Relaxed structures: Cmc21 Zn2PN3(100) on Pbca HfO2(011)

2 cells of Zn2PN3(100) on 1 of HfO2(011), with [001] along [100]; the film is strained by +3.4% and +2.4% in the plane and −1.7% along its normal. The learned potential PET-MAD placed the film on the substrate, for up to three pairs of terminations. DFT then relaxed up to 6 Å on each side of the interface, with the rest of the substrate held and the rest of the film rigid, and the same atoms of each slab alone.

The interface (32 Hf, 48 N, 64 O, 16 P and 32 Zn atoms), relaxed in r2SCAN+rVV10:
192
Lattice="5.037 0 0 0 11.2489 0 0 0 50.4" pbc="T T F"
O 0.531 0.666 7.267
O 2.388 6.559 7.407
Hf 1.381 4.963 7.97
O 2.559 3.293 8.054
Hf 4.285 10.659 8.058
O 0.095 3.296 8.171
O 0.124 8.842 8.204
O 2.68 9.297 8.346
O 4.642 5.66 8.614
Hf 3.68 7.471 8.655
Hf 1.297 1.777 8.754
O 3.07 0.688 8.979
Hf 3.849 3.843 9.646
O 0.369 11.083 9.747
O 2.065 5.073 9.805
Hf 1.353 9.248 9.951
O 2.563 7.576 10.431
O 0.026 7.657 10.415
O 0.064 2.301 10.51
O 2.558 2.433 10.687
O 3.097 10.027 10.94
Hf 3.752 0.721 10.999
O 4.475 5.002 11.277
Hf 1.214 6.138 11.346
Hf 3.833 8.391 12.032
O 0.644 9.457 12.023
Hf 1.23 2.569 12.348
O 1.879 4.489 12.461
O 2.506 0.842 12.662
O 5.025 0.785 12.771
O 2.506 6.882 12.88
O 5.025 6.825 12.988
O 4.375 3.171 13.207
Hf 3.749 5.109 13.286
O 3.181 9.522 13.587
Hf 1.288 10.563 13.61
Hf 3.749 1.519 14.35
O 1.856 2.561 14.374
Hf 1.288 6.974 14.675
O 0.662 8.912 14.754
O 0.012 5.258 14.972
O 2.531 5.201 15.081
O 0.012 0.049 15.19
O 2.531 11.241 15.298
O 3.181 7.588 15.517
Hf 3.807 9.525 15.596
O 4.375 2.689 15.897
Hf 1.23 3.731 15.92
Hf 3.807 5.936 16.66
O 0.662 6.977 16.684
Hf 1.23 0.142 16.985
O 1.856 2.079 17.064
O 2.506 9.674 17.282
O 5.025 9.617 17.391
O 2.506 4.465 17.5
O 5.025 4.408 17.608
O 4.375 0.755 17.827
Hf 3.749 2.692 17.906
O 3.181 7.105 18.207
Hf 1.288 8.147 18.23
O 1.856 0.144 18.994
Hf 3.749 10.352 18.97
Hf 1.288 4.558 19.295
O 0.662 6.495 19.374
O 0.012 2.841 19.592
O 2.531 2.785 19.701
O 0.012 8.881 19.81
O 2.541 8.829 19.916
O 3.178 5.165 20.115
Hf 3.808 7.087 20.189
O 4.399 0.21 20.594
Hf 1.218 1.29 20.582
Hf 3.812 3.502 21.278
O 0.647 4.566 21.304
Hf 1.238 8.989 21.581
O 1.925 10.901 21.691
O 2.481 7.255 21.851
O 5.003 7.296 21.928
O 5.035 2.032 22.244
O 2.478 2.078 22.192
Hf 3.723 0.389 22.675
O 3.208 4.732 22.763
Hf 1.322 5.732 22.804
O 4.596 9.726 22.842
Hf 3.706 7.844 23.547
O 1.889 8.919 23.597
Hf 1.378 2.163 24.053
O 0.745 4.088 24.109
O 0.009 6.429 24.2
O 5.026 0.641 24.294
O 2.423 0.29 24.388
O 2.517 6.329 24.552
O 3.333 2.85 24.689
Hf 3.906 4.747 24.759
Hf 0.741 10.053 24.796
O 4.337 8.744 25.21
Zn 3.506 1.406 26.009
Zn 1.056 6.579 26.014
N 1.663 2.25 26.569
N 1.744 8.318 26.588
N 4.336 5.766 26.677
Zn 3.672 7.735 26.746
N 4.472 11.139 26.732
Zn 1.2 0.528 27.214
P 1.422 3.155 27.923
N 4.787 3.449 28.04
N 2.276 4.614 27.979
P 3.964 4.897 28.028
P 1.388 8.817 28.078
P 3.957 10.497 28.131
N 4.708 8.99 28.219
N 2.226 10.331 28.194
N 1.864 2.298 29.272
N 1.856 7.885 29.313
N 4.374 0.157 29.407
Zn 3.882 2.147 29.437
N 4.366 5.747 29.358
Zn 1.362 5.898 29.435
Zn 3.855 7.655 29.59
Zn 1.338 0.413 29.705
Zn 1.357 3.156 31.049
Zn 3.879 4.876 31.097
Zn 1.359 8.718 31.097
Zn 3.884 10.514 31.137
N 4.377 2.909 31.261
N 1.857 5.113 31.256
N 4.376 8.55 31.283
N 1.863 10.693 31.299
P 1.451 0.296 32.608
N 4.76 0.554 32.605
N 2.239 1.833 32.611
P 3.969 2.094 32.608
P 1.451 5.92 32.608
N 4.76 6.178 32.605
N 2.239 7.457 32.611
P 3.969 7.719 32.608
N 4.379 2.927 33.937
N 1.854 5.088 33.938
N 4.379 8.551 33.937
N 1.854 10.713 33.938
Zn 1.362 3.123 34.106
Zn 3.875 4.89 34.105
Zn 1.362 8.747 34.106
Zn 3.875 10.515 34.105
Zn 1.359 0.313 35.684
Zn 3.877 2.075 35.682
Zn 1.359 5.938 35.684
Zn 3.877 7.7 35.682
N 4.373 0.114 35.851
N 1.855 2.276 35.854
N 4.373 5.738 35.851
N 1.855 7.9 35.854
P 1.451 3.108 37.182
N 4.76 3.366 37.179
N 2.239 4.645 37.185
P 3.969 4.907 37.182
P 1.451 8.733 37.182
N 4.76 8.991 37.179
N 2.239 10.269 37.185
P 3.969 10.531 37.182
N 4.379 0.115 38.51
N 1.854 2.276 38.512
N 4.379 5.739 38.51
N 1.854 7.901 38.512
Zn 1.362 0.321 38.693
Zn 3.876 2.069 38.691
Zn 1.362 5.945 38.693
Zn 3.876 7.693 38.691
Zn 1.353 3.147 40.226
Zn 3.874 4.87 40.225
Zn 1.353 8.771 40.226
Zn 3.874 10.494 40.225
N 4.372 2.894 40.431
N 1.857 5.12 40.433
N 4.372 8.519 40.431
N 1.857 10.745 40.433
P 1.471 0.295 41.814
N 4.764 0.551 41.808
N 2.246 1.84 41.808
P 3.99 2.097 41.813
P 1.471 5.919 41.814
N 4.764 6.176 41.808
N 2.246 7.465 41.808
P 3.99 7.721 41.813
Zn 1.282 3.248 43.006
Zn 3.798 4.767 43.005
Zn 1.282 8.873 43.006
Zn 3.798 10.391 43.005
N 4.417 2.928 43.123
N 1.898 5.088 43.123
N 4.417 8.553 43.123
N 1.898 10.712 43.123

The strained slab of Cmc21 Zn2PN3(100) alone (48 N, 16 P and 32 Zn atoms), relaxed in r2SCAN+rVV10:
96
Lattice="5.037 0 0 0 11.2489 0 0 0 30.24" pbc="T T F"
N 4.421 0.115 6.893
N 1.903 2.268 6.895
N 4.421 5.739 6.894
N 1.903 7.893 6.896
Zn 1.293 0.421 7.001
Zn 3.812 1.962 7.001
Zn 1.294 6.046 7.002
Zn 3.813 7.586 7.002
P 1.479 3.107 8.198
N 4.777 3.362 8.207
N 2.258 4.646 8.208
P 3.998 4.902 8.198
P 1.479 8.732 8.198
N 4.777 8.987 8.208
N 2.258 10.271 8.207
P 3.998 10.526 8.197
N 4.379 0.073 9.585
N 1.86 2.312 9.586
N 4.379 5.697 9.585
N 1.86 7.936 9.586
Zn 1.356 0.338 9.781
Zn 3.874 2.046 9.78
Zn 1.356 5.962 9.781
Zn 3.874 7.67 9.781
Zn 1.359 3.141 11.325
Zn 3.879 4.87 11.325
Zn 1.359 8.765 11.325
Zn 3.879 10.494 11.325
N 4.38 2.911 11.497
N 1.864 5.099 11.499
N 4.38 8.535 11.497
N 1.864 10.723 11.498
P 1.453 0.294 12.835
N 4.762 0.552 12.832
N 2.241 1.831 12.837
P 3.971 2.092 12.834
P 1.453 5.918 12.835
N 4.762 6.177 12.832
N 2.241 7.455 12.837
P 3.971 7.717 12.834
N 4.381 2.925 14.163
N 1.856 5.087 14.164
N 4.381 8.55 14.163
N 1.856 10.711 14.164
Zn 1.364 3.121 14.332
Zn 3.877 4.888 14.332
Zn 1.364 8.745 14.332
Zn 3.877 10.513 14.332
Zn 1.36 0.311 15.911
Zn 3.878 2.073 15.909
Zn 1.36 5.936 15.911
Zn 3.878 7.698 15.909
N 4.375 0.112 16.077
N 1.857 2.274 16.08
N 4.375 5.736 16.077
N 1.857 7.898 16.08
P 1.453 3.106 17.408
N 4.762 3.364 17.405
N 2.241 4.643 17.411
P 3.971 4.905 17.408
P 1.453 8.731 17.408
N 4.762 8.989 17.405
N 2.241 10.268 17.411
P 3.971 10.529 17.408
N 4.381 0.113 18.737
N 1.856 2.274 18.738
N 4.381 5.737 18.737
N 1.856 7.899 18.738
Zn 1.363 0.319 18.919
Zn 3.878 2.067 18.917
Zn 1.363 5.943 18.919
Zn 3.878 7.691 18.917
Zn 1.355 3.145 20.452
Zn 3.876 4.868 20.451
Zn 1.355 8.769 20.452
Zn 3.876 10.492 20.451
N 4.374 2.893 20.658
N 1.859 5.119 20.66
N 4.374 8.517 20.658
N 1.859 10.743 20.66
P 1.473 0.293 22.04
N 4.766 0.55 22.035
N 2.248 1.838 22.035
P 3.992 2.095 22.04
P 1.473 5.917 22.04
N 4.766 6.174 22.035
N 2.248 7.463 22.035
P 3.992 7.719 22.04
Zn 1.284 3.246 23.232
Zn 3.8 4.765 23.231
Zn 1.284 8.871 23.232
Zn 3.8 10.389 23.231
N 4.418 2.926 23.349
N 1.9 5.086 23.349
N 4.418 8.551 23.349
N 1.9 10.71 23.349
